Relaxed surfaces of CrGa2 (I4/mmm)

Miller indices refer to the conventional cell with roughly a = 3.3 Å, c = 8.5 Å. A slab's termination, or an adsorbate's site, needn't be the most stable one. Unless it was free, the lattice is the bulk crystal's, which may come from another functional.

A (110) slab (6 Cr and 12 Ga atoms), relaxed in r2SCAN:
18
Lattice="4.7961 0 0 -2.398 4.32 0 0 0 25.6493" pbc="T T F"
Ga 2.398 1.485 6.984
Ga 0 2.835 6.984
Cr 0 0 7.248
Cr 2.398 0 9.397
Ga 0 1.503 9.415
Ga 2.398 2.817 9.415
Cr 0 0 11.696
Ga 2.398 1.466 11.688
Ga 0 2.854 11.688
Cr 2.398 0 13.954
Ga 0 1.466 13.962
Ga 2.398 2.854 13.962
Ga 2.398 1.503 16.234
Ga 0 2.817 16.234
Cr 0 0 16.253
Cr 2.398 0 18.402
Ga 0 1.485 18.665
Ga 2.398 2.835 18.665
